Relaxed structures from a DFT study of MeOH adsorbed on bare cubic TaN(100), distorted

They can include metastable forms and reference structures, such as a clean host or a free molecule. Learned potentials proposed many of the starting structures, and made any amorphous part.

A slab (CH4N48OTa48), relaxed in r2SCAN+rVV10 with the first 32 atoms held:
102
Lattice="12.4087 0 0 0 12.4087 0 0 0 22" pbc="T T F"
N 0 0 5
N 3.102 0 5
N 6.204 0 5
N 9.306 0 5
Ta 1.551 1.551 5
Ta 4.653 1.551 5
Ta 7.755 1.551 5
Ta 10.858 1.551 5
N 0 3.102 5
N 3.102 3.102 5
N 6.204 3.102 5
N 9.306 3.102 5
Ta 1.551 4.653 5
Ta 4.653 4.653 5
Ta 7.755 4.653 5
Ta 10.858 4.653 5
N 0 6.204 5
N 3.102 6.204 5
N 6.204 6.204 5
N 9.306 6.204 5
Ta 1.551 7.755 5
Ta 4.653 7.755 5
Ta 7.755 7.755 5
Ta 10.858 7.755 5
N 0 9.306 5
N 3.102 9.306 5
N 6.204 9.306 5
N 9.306 9.306 5
Ta 1.551 10.858 5
Ta 4.653 10.858 5
Ta 7.755 10.858 5
Ta 10.858 10.858 5
Ta 9.169 0.009 7.114
N 4.609 1.361 7.101
N 10.861 1.377 7.146
N 1.595 1.739 7.1
N 7.76 1.724 7.144
Ta 9.452 3.091 7.113
N 1.603 4.467 7.106
N 7.777 4.479 7.137
N 4.598 4.837 7.105
N 10.839 4.823 7.144
Ta 9.159 6.213 7.114
N 4.621 7.561 7.072
N 10.849 7.584 7.144
N 1.593 7.944 7.097
N 7.755 7.927 7.148
Ta 9.444 9.304 7.113
N 1.602 10.667 7.102
N 7.767 10.693 7.146
N 4.602 11.04 7.1
N 10.846 11.027 7.146
Ta 2.885 -0.001 7.161
Ta 6.292 0.003 7.231
Ta 3.32 3.095 7.161
Ta 6.056 3.106 7.191
Ta 12.323 3.103 7.231
Ta 0.147 6.202 7.193
Ta 2.889 6.209 7.161
Ta 6.282 6.21 7.239
Ta 3.322 9.295 7.175
Ta 6.052 9.301 7.206
Ta 12.32 9.306 7.23
Ta 0.152 12.406 7.193
Ta 7.631 1.442 9.242
Ta 4.774 1.48 9.222
Ta 1.434 1.626 9.22
Ta 10.985 1.663 9.244
Ta 10.983 4.532 9.241
Ta 1.428 4.57 9.223
Ta 4.787 4.757 9.232
Ta 7.63 4.771 9.238
Ta 1.421 7.828 9.219
Ta 10.978 7.872 9.241
Ta 10.984 10.741 9.241
Ta 1.428 10.778 9.222
Ta 4.778 10.962 9.218
Ta 7.631 10.986 9.243
N 9.302 0.004 9.35
N 9.318 3.098 9.348
N 3.058 6.191 9.348
N 9.294 6.208 9.347
Ta 7.618 7.629 9.257
Ta 4.74 7.701 9.276
N 9.318 9.31 9.343
N 3.067 0.002 9.368
N 3.137 3.106 9.354
N 3.124 9.318 9.363
N 6.236 3.107 9.541
N 12.371 6.2 9.542
N 6.254 9.325 9.533
N 12.378 12.406 9.548
N 6.185 0.009 9.933
N 0.024 3.097 9.921
N 0.024 9.304 9.918
N 6.221 6.181 9.991
O 4.621 7.7 11.505
H 5.373 7.107 11.7
H 3.766 9.457 12.067
H 5.545 9.43 12.222
C 4.625 8.857 12.36
H 4.519 8.539 13.396

A slab (CH4N48OTa48), relaxed in r2SCAN+rVV10 with the first 32 atoms held:
102
Lattice="12.4087 0 0 0 12.4087 0 0 0 22" pbc="T T F"
N 0 0 5
N 3.102 0 5
N 6.204 0 5
N 9.306 0 5
Ta 1.551 1.551 5
Ta 4.653 1.551 5
Ta 7.755 1.551 5
Ta 10.858 1.551 5
N 0 3.102 5
N 3.102 3.102 5
N 6.204 3.102 5
N 9.306 3.102 5
Ta 1.551 4.653 5
Ta 4.653 4.653 5
Ta 7.755 4.653 5
Ta 10.858 4.653 5
N 0 6.204 5
N 3.102 6.204 5
N 6.204 6.204 5
N 9.306 6.204 5
Ta 1.551 7.755 5
Ta 4.653 7.755 5
Ta 7.755 7.755 5
Ta 10.858 7.755 5
N 0 9.306 5
N 3.102 9.306 5
N 6.204 9.306 5
N 9.306 9.306 5
Ta 1.551 10.858 5
Ta 4.653 10.858 5
Ta 7.755 10.858 5
Ta 10.858 10.858 5
N 4.603 1.368 7.1
N 10.845 1.382 7.145
N 1.602 1.742 7.102
N 7.769 1.714 7.146
Ta 9.445 3.106 7.113
N 1.593 4.465 7.098
N 7.754 4.481 7.148
N 4.621 4.847 7.072
N 10.851 4.825 7.145
Ta 9.159 6.194 7.114
N 4.599 7.571 7.105
N 10.839 7.586 7.143
N 1.603 7.942 7.106
N 7.777 7.929 7.136
Ta 9.451 9.319 7.112
N 1.595 10.67 7.1
N 7.759 10.683 7.145
N 4.609 11.046 7.101
N 10.862 11.032 7.146
Ta 9.169 12.397 7.114
Ta 0.152 0.003 7.193
Ta 2.885 0 7.161
Ta 3.322 3.113 7.175
Ta 6.052 3.107 7.206
Ta 12.321 3.103 7.23
Ta 0.147 6.207 7.193
Ta 2.889 6.2 7.161
Ta 6.282 6.197 7.239
Ta 3.321 9.312 7.161
Ta 6.056 9.302 7.19
Ta 12.323 9.305 7.231
Ta 6.292 12.404 7.23
Ta 4.778 1.446 9.217
Ta 7.631 1.422 9.243
Ta 1.429 1.631 9.222
Ta 10.985 1.667 9.241
Ta 10.979 4.537 9.242
Ta 1.422 4.581 9.219
Ta 7.63 7.637 9.238
Ta 4.787 7.652 9.232
Ta 1.428 7.838 9.223
Ta 10.984 7.876 9.241
Ta 10.985 10.745 9.244
Ta 1.434 10.783 9.22
Ta 4.775 10.929 9.222
Ta 7.631 10.966 9.242
N 9.319 3.099 9.343
Ta 4.74 4.707 9.276
Ta 7.618 4.779 9.258
N 3.058 6.217 9.349
N 9.295 6.2 9.347
N 9.318 9.31 9.348
N 9.302 12.404 9.35
N 3.124 3.09 9.364
N 3.137 9.302 9.353
N 3.068 12.406 9.368
N 12.378 0.002 9.547
N 6.255 3.083 9.532
N 12.372 6.208 9.543
N 6.236 9.301 9.541
N 0.024 3.105 9.918
N 0.024 9.311 9.919
N 6.185 12.399 9.934
N 6.222 6.227 9.991
O 4.626 4.708 11.505
H 5.375 5.307 11.695
H 3.791 2.942 12.072
H 5.572 2.984 12.212
C 4.648 3.549 12.358
H 4.548 3.865 13.396

A slab (CH4N48OTa48), relaxed in r2SCAN+rVV10 with the first 32 atoms held:
102
Lattice="12.4087 0 0 0 12.4087 0 0 0 22" pbc="T T F"
N 0 0 5
N 3.102 0 5
N 6.204 0 5
N 9.306 0 5
Ta 1.551 1.551 5
Ta 4.653 1.551 5
Ta 7.755 1.551 5
Ta 10.858 1.551 5
N 0 3.102 5
N 3.102 3.102 5
N 6.204 3.102 5
N 9.306 3.102 5
Ta 1.551 4.653 5
Ta 4.653 4.653 5
Ta 7.755 4.653 5
Ta 10.858 4.653 5
N 0 6.204 5
N 3.102 6.204 5
N 6.204 6.204 5
N 9.306 6.204 5
Ta 1.551 7.755 5
Ta 4.653 7.755 5
Ta 7.755 7.755 5
Ta 10.858 7.755 5
N 0 9.306 5
N 3.102 9.306 5
N 6.204 9.306 5
N 9.306 9.306 5
Ta 1.551 10.858 5
Ta 4.653 10.858 5
Ta 7.755 10.858 5
Ta 10.858 10.858 5
N 4.601 1.366 7.103
N 10.843 1.381 7.146
N 1.603 1.742 7.102
N 7.772 1.712 7.146
Ta 9.445 3.107 7.113
N 1.593 4.465 7.092
N 7.753 4.482 7.147
N 4.625 4.846 7.074
N 10.85 4.826 7.144
Ta 9.16 6.196 7.114
N 4.597 7.57 7.105
N 10.838 7.588 7.144
N 1.605 7.94 7.106
N 7.778 7.931 7.136
Ta 9.451 9.321 7.113
N 1.595 10.67 7.1
N 7.756 10.683 7.144
N 4.61 11.047 7.101
N 10.865 11.031 7.147
Ta 9.17 12.394 7.114
Ta 0.152 0.004 7.192
Ta 2.885 0 7.161
Ta 3.324 3.113 7.175
Ta 6.051 3.102 7.199
Ta 12.32 3.101 7.227
Ta 0.148 6.208 7.192
Ta 2.893 6.198 7.168
Ta 6.283 6.202 7.237
Ta 3.32 9.312 7.161
Ta 6.056 9.301 7.191
Ta 12.324 9.306 7.232
Ta 6.292 12.405 7.233
Ta 7.632 1.423 9.242
Ta 4.78 1.453 9.223
Ta 1.429 1.632 9.221
Ta 10.986 1.668 9.241
Ta 10.978 4.537 9.241
Ta 1.416 4.579 9.212
Ta 7.631 7.638 9.237
Ta 4.788 7.657 9.233
Ta 1.427 7.842 9.225
Ta 10.984 7.877 9.241
Ta 10.985 10.747 9.244
Ta 1.434 10.784 9.221
Ta 4.773 10.928 9.221
Ta 7.632 10.964 9.241
N 9.319 3.099 9.342
Ta 4.74 4.708 9.273
Ta 7.615 4.778 9.254
N 9.294 6.2 9.347
N 9.318 9.311 9.348
N 3.068 -0.001 9.366
N 3.124 3.091 9.364
N 3.059 6.215 9.364
N 3.137 9.304 9.356
N 9.302 12.404 9.351
N 12.378 0.003 9.548
N 6.257 3.083 9.517
N 12.372 6.209 9.543
N 6.235 9.302 9.543
N 0.024 3.106 9.923
N 0.024 9.312 9.921
N 6.184 12.398 9.924
N 6.217 6.232 9.989
O 4.665 4.66 11.51
H 5.269 5.404 11.701
H 2.877 3.857 12.049
H 2.921 5.641 12.116
C 3.478 4.723 12.318
H 3.755 4.665 13.371

A slab (CH4N48OTa48), relaxed in r2SCAN+rVV10 with the first 32 atoms held:
102
Lattice="12.4087 0 0 0 12.4087 0 0 0 22" pbc="T T F"
N 0 0 5
N 3.102 0 5
N 6.204 0 5
N 9.306 0 5
Ta 1.551 1.551 5
Ta 4.653 1.551 5
Ta 7.755 1.551 5
Ta 10.858 1.551 5
N 0 3.102 5
N 3.102 3.102 5
N 6.204 3.102 5
N 9.306 3.102 5
Ta 1.551 4.653 5
Ta 4.653 4.653 5
Ta 7.755 4.653 5
Ta 10.858 4.653 5
N 0 6.204 5
N 3.102 6.204 5
N 6.204 6.204 5
N 9.306 6.204 5
Ta 1.551 7.755 5
Ta 4.653 7.755 5
Ta 7.755 7.755 5
Ta 10.858 7.755 5
N 0 9.306 5
N 3.102 9.306 5
N 6.204 9.306 5
N 9.306 9.306 5
Ta 1.551 10.858 5
Ta 4.653 10.858 5
Ta 7.755 10.858 5
Ta 10.858 10.858 5
N 4.603 1.368 7.1
N 10.845 1.381 7.145
N 1.602 1.741 7.102
N 7.769 1.714 7.146
Ta 9.445 3.106 7.113
N 1.593 4.465 7.098
N 7.754 4.481 7.148
N 4.621 4.847 7.072
N 10.851 4.825 7.145
Ta 9.159 6.194 7.114
N 4.599 7.571 7.105
N 10.839 7.586 7.143
N 1.603 7.942 7.106
N 7.777 7.929 7.136
Ta 9.452 9.319 7.113
N 1.595 10.67 7.1
N 7.759 10.682 7.145
N 4.609 11.046 7.101
N 10.862 11.031 7.146
Ta 9.169 12.397 7.114
Ta 0.152 0.003 7.193
Ta 2.885 0 7.161
Ta 3.322 3.113 7.175
Ta 6.052 3.106 7.206
Ta 12.321 3.102 7.23
Ta 0.147 6.207 7.192
Ta 2.889 6.2 7.161
Ta 6.282 6.197 7.238
Ta 3.32 9.312 7.161
Ta 6.056 9.302 7.191
Ta 12.323 9.305 7.231
Ta 6.292 12.404 7.23
Ta 4.778 1.447 9.217
Ta 7.631 1.423 9.243
Ta 1.428 1.63 9.222
Ta 10.985 1.667 9.241
Ta 10.979 4.537 9.242
Ta 1.422 4.58 9.219
Ta 7.631 7.638 9.237
Ta 4.787 7.652 9.231
Ta 1.429 7.837 9.223
Ta 10.984 7.875 9.241
Ta 10.985 10.745 9.244
Ta 1.434 10.783 9.22
Ta 4.775 10.929 9.222
Ta 7.631 10.966 9.243
N 9.319 3.098 9.343
Ta 4.741 4.707 9.277
Ta 7.618 4.779 9.258
N 3.058 6.217 9.348
N 9.295 6.2 9.347
N 9.318 9.31 9.348
N 9.302 12.404 9.35
N 3.124 3.09 9.363
N 3.137 9.302 9.354
N 3.068 12.406 9.368
N 12.378 0.002 9.547
N 6.255 3.083 9.533
N 12.372 6.208 9.543
N 6.236 9.302 9.541
N 0.024 3.104 9.918
N 0.025 9.311 9.918
N 6.185 12.4 9.934
N 6.222 6.228 9.991
O 4.624 4.705 11.504
H 5.377 5.298 11.699
H 3.769 2.948 12.068
H 5.55 2.969 12.207
C 4.633 3.544 12.355
H 4.537 3.859 13.393

A slab (CH4N48OTa48), relaxed in r2SCAN+rVV10 with the first 32 atoms held:
102
Lattice="12.4087 0 0 0 12.4087 0 0 0 22" pbc="T T F"
N 0 0 5
N 3.102 0 5
N 6.204 0 5
N 9.306 0 5
Ta 1.551 1.551 5
Ta 4.653 1.551 5
Ta 7.755 1.551 5
Ta 10.858 1.551 5
N 0 3.102 5
N 3.102 3.102 5
N 6.204 3.102 5
N 9.306 3.102 5
Ta 1.551 4.653 5
Ta 4.653 4.653 5
Ta 7.755 4.653 5
Ta 10.858 4.653 5
N 0 6.204 5
N 3.102 6.204 5
N 6.204 6.204 5
N 9.306 6.204 5
Ta 1.551 7.755 5
Ta 4.653 7.755 5
Ta 7.755 7.755 5
Ta 10.858 7.755 5
N 0 9.306 5
N 3.102 9.306 5
N 6.204 9.306 5
N 9.306 9.306 5
Ta 1.551 10.858 5
Ta 4.653 10.858 5
Ta 7.755 10.858 5
Ta 10.858 10.858 5
N 4.599 1.367 7.106
N 10.836 1.375 7.136
N 1.607 1.735 7.104
N 7.772 1.721 7.145
Ta 9.453 3.108 7.114
N 1.579 4.46 7.074
N 7.764 4.481 7.144
N 4.61 4.843 7.092
N 10.858 4.823 7.147
Ta 9.167 6.202 7.113
N 4.601 7.565 7.102
N 10.843 7.592 7.146
N 1.603 7.94 7.103
N 7.768 7.926 7.146
Ta 9.444 9.318 7.114
N 1.595 10.667 7.101
N 7.751 10.684 7.147
N 4.609 11.045 7.1
N 10.854 11.031 7.143
Ta 9.161 12.398 7.112
Ta 0.148 0.004 7.191
Ta 6.289 0.002 7.231
Ta 3.312 3.108 7.168
Ta 6.055 3.1 7.193
Ta 12.33 3.104 7.237
Ta 0.153 6.203 7.199
Ta 2.88 6.193 7.176
Ta 6.293 6.206 7.226
Ta 3.319 9.307 7.161
Ta 6.052 9.304 7.192
Ta 12.321 9.309 7.232
Ta 2.884 12.402 7.161
Ta 7.629 1.43 9.242
Ta 4.776 1.465 9.225
Ta 1.416 1.649 9.233
Ta 10.98 1.668 9.238
Ta 4.788 4.728 9.212
Ta 7.635 4.77 9.241
Ta 7.627 7.639 9.241
Ta 4.776 7.675 9.221
Ta 1.424 7.851 9.223
Ta 10.981 7.882 9.242
Ta 10.98 10.75 9.241
Ta 1.431 10.787 9.221
Ta 4.77 10.932 9.221
Ta 7.627 10.969 9.244
N 9.319 3.106 9.347
Ta 10.998 4.528 9.254
Ta 1.464 4.598 9.273
N 9.294 6.207 9.343
N 9.294 12.404 9.348
N 3.067 0.002 9.356
N 3.145 3.091 9.363
N 3.081 6.215 9.364
N 3.136 9.307 9.365
N 9.31 9.31 9.35
N 12.377 0.004 9.543
N 6.24 3.098 9.544
N 12.356 6.222 9.517
N 6.234 9.304 9.547
N 6.181 6.201 9.923
N 0.02 9.316 9.922
N 6.179 12.403 9.921
N 12.395 3.073 9.988
O 1.539 4.644 11.511
H 0.933 3.899 11.696
H 3.284 3.657 12.102
H 3.326 5.442 12.066
C 2.725 4.571 12.32
H 2.447 4.61 13.373

A slab (CH4N48OTa48), relaxed in rev-vdW-DF2 with the first 32 atoms held:
102
Lattice="12.4534 0 0 0 12.4534 0 0 0 22.0792" pbc="T T F"
N 0 0 5.018
N 3.113 0 5.018
N 6.226 0 5.018
N 9.339 0 5.018
Ta 1.557 1.557 5.018
Ta 4.67 1.557 5.018
Ta 7.783 1.557 5.018
Ta 10.897 1.557 5.018
N 0 3.113 5.018
N 3.113 3.113 5.018
N 6.226 3.113 5.018
N 9.339 3.113 5.018
Ta 1.557 4.67 5.018
Ta 4.67 4.67 5.018
Ta 7.783 4.67 5.018
Ta 10.897 4.67 5.018
N 0 6.226 5.018
N 3.113 6.226 5.018
N 6.226 6.226 5.018
N 9.339 6.226 5.018
Ta 1.557 7.783 5.018
Ta 4.67 7.783 5.018
Ta 7.783 7.783 5.018
Ta 10.897 7.783 5.018
N 0 9.339 5.018
N 3.113 9.339 5.018
N 6.226 9.339 5.018
N 9.339 9.339 5.018
Ta 1.557 10.897 5.018
Ta 4.67 10.897 5.018
Ta 7.783 10.897 5.018
Ta 10.897 10.897 5.018
N 4.637 1.382 7.143
N 1.588 1.739 7.15
N 1.579 4.485 7.145
N 4.655 4.854 7.106
N 4.634 7.605 7.146
N 1.581 10.713 7.146
N 4.642 11.077 7.145
Ta 0.131 0.001 7.234
Ta 2.927 -0.001 7.18
N 10.883 1.39 7.166
N 7.791 1.721 7.17
Ta 3.306 3.126 7.198
Ta 6.086 3.121 7.242
Ta 9.473 3.116 7.16
N 7.782 4.505 7.167
N 10.888 4.836 7.166
Ta 0.13 6.226 7.235
Ta 2.93 6.218 7.181
Ta 9.195 6.221 7.161
N 10.883 7.614 7.163
N 1.59 7.961 7.152
N 7.798 7.953 7.158
Ta 3.305 9.343 7.179
Ta 6.094 9.336 7.232
Ta 9.48 9.342 7.162
N 7.789 10.726 7.167
N 10.894 11.062 7.166
Ta 9.2 12.447 7.158
Ta 12.353 3.112 7.26
Ta 6.315 6.225 7.264
Ta 12.355 9.335 7.259
Ta 6.322 12.45 7.255
Ta 4.766 1.478 9.258
Ta 7.681 1.452 9.279
Ta 1.465 1.577 9.267
Ta 10.993 1.639 9.273
Ta 10.987 4.588 9.273
Ta 1.456 4.657 9.263
Ta 4.729 4.695 9.307
Ta 7.679 4.772 9.29
Ta 4.774 7.732 9.272
Ta 7.685 7.692 9.275
Ta 1.462 7.806 9.267
Ta 10.99 7.869 9.272
Ta 10.992 10.818 9.276
Ta 1.47 10.882 9.263
Ta 4.763 10.931 9.266
Ta 7.684 10.98 9.279
N 3.135 3.097 9.418
N 9.338 3.11 9.401
N 3.07 6.241 9.416
N 9.341 6.224 9.414
N 3.146 9.338 9.406
N 9.338 9.344 9.409
N 3.078 12.45 9.441
N 9.344 12.45 9.412
N 12.422 0.001 9.62
N 6.263 3.095 9.572
N 12.418 6.23 9.617
N 6.252 9.337 9.599
N 0.037 3.116 9.783
N 0.037 9.345 9.781
N 6.202 12.441 9.846
N 6.222 6.243 9.876
O 4.66 4.755 11.552
H 5.419 5.355 11.746
H 3.769 3.024 12.179
H 5.564 3.012 12.306
C 4.654 3.615 12.444
H 4.574 3.968 13.48

A slab (CH4N48OTa48), relaxed in vdW-DF2 with the first 32 atoms held:
102
Lattice="12.7711 0 0 0 12.7711 0 0 0 22.6424" pbc="T T F"
N 0 0 5.146
N 3.193 0 5.146
N 6.385 0 5.146
N 9.578 0 5.146
Ta 1.596 1.596 5.146
Ta 4.789 1.596 5.146
Ta 7.981 1.596 5.146
Ta 11.175 1.596 5.146
N 0 3.193 5.146
N 3.193 3.193 5.146
N 6.385 3.193 5.146
N 9.578 3.193 5.146
Ta 1.596 4.789 5.146
Ta 4.789 4.789 5.146
Ta 7.981 4.789 5.146
Ta 11.175 4.789 5.146
N 0 6.385 5.146
N 3.193 6.385 5.146
N 6.385 6.385 5.146
N 9.578 6.385 5.146
Ta 1.596 7.981 5.146
Ta 4.789 7.981 5.146
Ta 7.981 7.981 5.146
Ta 11.175 7.981 5.146
N 0 9.578 5.146
N 3.193 9.578 5.146
N 6.385 9.578 5.146
N 9.578 9.578 5.146
Ta 1.596 11.175 5.146
Ta 4.789 11.175 5.146
Ta 7.981 11.175 5.146
Ta 11.175 11.175 5.146
N 4.731 1.399 7.322
N 1.663 1.807 7.327
Ta 9.648 3.319 7.331
N 1.647 4.624 7.325
N 4.752 4.975 7.291
Ta 9.499 6.254 7.331
N 4.724 7.781 7.328
N 8.046 8.09 7.345
N 1.658 8.188 7.328
Ta 9.66 9.711 7.329
N 1.648 11.009 7.328
N 4.74 11.345 7.327
Ta 9.507 12.641 7.333
Ta 0.187 0.034 7.404
Ta 2.953 0.018 7.377
N 11.124 1.497 7.355
N 8.032 1.692 7.359
Ta 3.436 3.193 7.393
Ta 6.2 3.172 7.427
N 7.891 4.627 7.393
N 11.261 4.95 7.38
Ta 0.181 6.418 7.405
Ta 2.953 6.401 7.378
N 11.118 7.882 7.354
Ta 6.203 9.545 7.404
Ta 3.434 9.57 7.377
N 7.894 11.009 7.38
N 11.273 11.341 7.385
Ta 12.723 3.209 7.509
Ta 6.429 6.362 7.512
Ta 12.723 9.595 7.508
Ta 6.44 12.748 7.508
Ta 4.948 1.43 9.538
Ta 7.846 1.426 9.546
Ta 11.318 1.755 9.542
Ta 1.429 4.701 9.549
Ta 7.844 7.821 9.529
Ta 1.449 8.115 9.547
Ta 11.323 8.151 9.543
Ta 1.455 11.079 9.548
Ta 4.938 11.254 9.548
Ta 1.444 1.734 9.55
N 3.191 3.198 9.604
N 9.609 3.185 9.596
Ta 11.304 4.655 9.569
Ta 4.883 4.838 9.585
Ta 7.816 4.926 9.588
N 3.173 6.396 9.579
N 9.536 6.369 9.6
Ta 4.953 7.826 9.554
N 3.202 9.587 9.585
N 9.614 9.586 9.601
Ta 11.321 11.05 9.572
Ta 7.846 11.298 9.569
N 3.186 12.764 9.591
N 9.559 12.761 9.605
N 12.743 0.025 9.793
N 6.44 3.145 9.798
N 12.727 6.411 9.788
N 6.423 9.551 9.789
N 0.01 3.209 10.295
N 6.406 6.405 10.343
N 0.019 9.596 10.296
N 6.375 12.745 10.302
O 4.734 4.849 11.881
H 5.457 5.467 12.129
H 3.849 3.092 12.486
H 5.622 3.125 12.721
C 4.697 3.696 12.798
H 4.544 4.063 13.812

A slab (CH4N48OTa48), relaxed in RPBE with the first 32 atoms held:
102
Lattice="12.5552 0 0 0 12.5552 0 0 0 22.2596" pbc="T T F"
N 0 0 5.059
N 3.139 0 5.059
N 6.277 0 5.059
N 9.416 0 5.059
Ta 1.569 1.569 5.059
Ta 4.708 1.569 5.059
Ta 7.846 1.569 5.059
Ta 10.986 1.569 5.059
N 0 3.139 5.059
N 3.139 3.139 5.059
N 6.277 3.139 5.059
N 9.416 3.139 5.059
Ta 1.569 4.708 5.059
Ta 4.708 4.708 5.059
Ta 7.846 4.708 5.059
Ta 10.986 4.708 5.059
N 0 6.277 5.059
N 3.139 6.277 5.059
N 6.277 6.277 5.059
N 9.416 6.277 5.059
Ta 1.569 7.846 5.059
Ta 4.708 7.846 5.059
Ta 7.846 7.846 5.059
Ta 10.986 7.846 5.059
N 0 9.416 5.059
N 3.139 9.416 5.059
N 6.277 9.416 5.059
N 9.416 9.416 5.059
Ta 1.569 10.986 5.059
Ta 4.708 10.986 5.059
Ta 7.846 10.986 5.059
Ta 10.986 10.986 5.059
N 4.663 1.393 7.189
N 10.97 1.399 7.228
N 7.862 1.734 7.228
N 1.617 1.753 7.192
Ta 9.551 3.141 7.207
N 1.608 4.524 7.187
N 7.851 4.537 7.23
N 4.676 4.895 7.171
N 10.973 4.879 7.227
Ta 9.272 6.27 7.209
N 4.656 7.667 7.192
N 10.965 7.676 7.226
N 1.616 8.027 7.196
N 7.873 8.022 7.218
Ta 9.559 9.426 7.208
N 1.609 10.804 7.189
N 7.855 10.811 7.226
N 4.669 11.167 7.19
N 10.986 11.159 7.227
Ta 9.282 12.546 7.208
Ta 0.139 0.003 7.278
Ta 2.937 0 7.25
Ta 6.136 3.146 7.293
Ta 12.47 3.138 7.292
Ta 3.347 3.15 7.266
Ta 0.134 6.279 7.276
Ta 2.937 6.272 7.252
Ta 6.348 6.271 7.299
Ta 3.343 9.422 7.25
Ta 6.143 9.411 7.276
Ta 12.472 9.415 7.293
Ta 6.363 12.55 7.293
Ta 7.72 1.442 9.344
Ta 4.826 1.466 9.325
Ta 1.454 1.646 9.33
Ta 11.116 1.683 9.343
Ta 1.446 4.64 9.325
Ta 11.11 4.595 9.343
Ta 7.722 7.735 9.338
Ta 4.836 7.754 9.336
Ta 1.453 7.928 9.331
Ta 11.113 7.965 9.343
Ta 1.459 10.916 9.329
Ta 11.114 10.878 9.345
Ta 4.822 11.053 9.33
Ta 7.722 11.09 9.344
Ta 4.794 4.761 9.396
Ta 7.711 4.836 9.356
N 3.163 3.127 9.495
N 9.44 3.136 9.47
N 3.091 6.293 9.477
N 9.397 6.275 9.475
N 3.177 9.413 9.489
N 9.436 9.421 9.477
N 3.101 12.553 9.503
N 9.402 12.551 9.478
N 12.532 0.003 9.672
N 6.322 3.118 9.651
N 12.526 6.283 9.666
N 6.302 9.413 9.668
N 0.026 3.142 10.016
N 0.026 9.423 10.014
N 6.257 12.544 10.028
N 6.292 6.306 10.086
O 4.686 4.844 11.73
H 5.449 5.454 11.854
H 3.844 3.146 12.524
H 5.636 3.177 12.618
C 4.719 3.776 12.714
H 4.648 4.209 13.721
